Relaxed structures: P3121 Te(10-10) on I4/mmm K2HgO2(101)

2 cells of Te(10-10) on 2 of K2HgO2(101), with [1-213] along [1-1-1]; the film is strained by +4.5% and +0.7% in the plane and −2.4% along its normal. The learned potential PET-MAD placed the film on the substrate, for up to three pairs of terminations. DFT then relaxed up to 6 Å on each side of the interface, with the rest of the substrate held and the rest of the film rigid, and the same atoms of each slab alone.

The interface (Hg10K20O20Te36), relaxed in r2SCAN+rVV10:
86
Lattice="1.928 7.2549 0 -7.7119 0 0 0 0 53.76" pbc="T T F"
K -5.792 7.173 7.068
K -1.936 7.173 7.068
O -3.85 2.264 7.877
O 0.006 2.264 7.877
Hg -3.854 4.185 8.171
Hg 0.002 4.185 8.171
O -3.865 6.142 8.543
O -0.009 6.142 8.543
K -5.782 1.392 9.492
K -1.926 1.392 9.492
K -5.785 5.914 10.67
K -1.929 5.914 10.67
O -3.858 1.162 11.443
O -0.002 1.162 11.443
Hg -3.856 3.074 11.93
Hg 0 3.074 11.93
O -3.856 4.989 12.458
O 0 4.989 12.458
K -5.784 0.27 13.157
K -1.928 0.27 13.157
K -5.784 4.854 14.42
K -1.928 4.854 14.42
O -3.856 0.135 15.119
O 0 0.135 15.119
Hg -3.856 2.049 15.647
Hg 0 2.049 15.647
O -3.856 3.964 16.175
O 0 3.964 16.175
K -3.856 6.5 16.874
K 0 6.5 16.874
K -5.784 3.829 18.138
K -1.928 3.829 18.138
O -5.784 6.365 18.837
O -1.928 6.365 18.837
Hg -3.873 1.01 19.35
Hg 0.015 1.006 19.355
O -3.889 2.911 19.859
O 0.027 2.905 19.878
K -3.845 5.447 20.596
K -0.002 5.454 20.589
K -1.935 2.781 21.76
K -5.8 2.744 21.882
O -5.749 5.336 22.55
O -1.942 5.233 22.62
Hg -5.768 7.244 23.036
Hg -1.916 7.155 23.072
O -3.726 1.817 23.437
O -0.144 1.927 23.554
K -3.852 4.172 24.231
K 0.06 4.638 24.29
Te -1.522 1.879 25.383
Te -4.806 6.59 26.321
Te -6.793 2.419 26.94
Te -2.037 6.154 27.026
Te -3.377 1.543 27.759
Te 1.147 5.144 27.969
Te -3.49 4.475 29.72
Te -0.622 0.902 29.756
Te -5.62 0.662 30.66
Te -0.8 4.29 30.66
Te -5.122 3.27 31.697
Te -0.302 6.897 31.697
Te -2.046 2.646 33.462
Te -4.938 6.273 33.462
Te 0.646 2.476 34.436
Te -2.246 6.103 34.436
Te -3.676 1.456 35.472
Te 1.144 5.084 35.472
Te -0.6 0.832 37.238
Te -3.492 4.46 37.238
Te -5.62 0.662 38.212
Te -0.8 4.29 38.212
Te -5.122 3.27 39.248
Te -0.302 6.897 39.248
Te -2.046 2.646 41.013
Te -4.938 6.273 41.013
Te 0.646 2.476 41.987
Te -2.246 6.103 41.987
Te -3.708 1.464 42.987
Te 1.112 5.091 42.987
Te -0.721 0.881 44.787
Te -3.613 4.508 44.787
Te -5.79 0.702 45.869
Te -0.97 4.33 45.869
Te -5.212 3.264 46.754
Te -0.392 6.891 46.754

The strained slab of P3121 Te(10-10) alone (Te36), relaxed in r2SCAN+rVV10:
36
Lattice="1.928 7.2549 0 -7.7119 0 0 0 0 34.56" pbc="T T F"
Te -1.94 2.67 6.965
Te -4.832 6.298 6.966
Te -7.01 2.517 7.892
Te -2.19 6.144 7.893
Te -3.641 1.566 8.872
Te 1.179 5.194 8.872
Te -0.654 0.971 10.661
Te -3.546 4.598 10.661
Te -5.666 0.765 11.598
Te -0.846 4.393 11.598
Te -5.167 3.373 12.634
Te -0.348 7.001 12.634
Te -2.091 2.749 14.399
Te -4.984 6.377 14.399
Te 0.6 2.579 15.373
Te -2.292 6.207 15.373
Te -3.721 1.56 16.41
Te 1.098 5.187 16.41
Te -0.645 0.936 18.175
Te -3.537 4.563 18.175
Te -5.666 0.765 19.149
Te -0.846 4.393 19.149
Te -5.167 3.373 20.186
Te -0.348 7.001 20.186
Te -2.091 2.749 21.951
Te -4.984 6.377 21.951
Te 0.6 2.579 22.925
Te -2.292 6.207 22.925
Te -3.754 1.567 23.924
Te 1.066 5.195 23.924
Te -0.767 0.985 25.725
Te -3.659 4.612 25.725
Te -5.836 0.806 26.807
Te -1.016 4.433 26.807
Te -5.258 3.367 27.691
Te -0.438 6.995 27.691
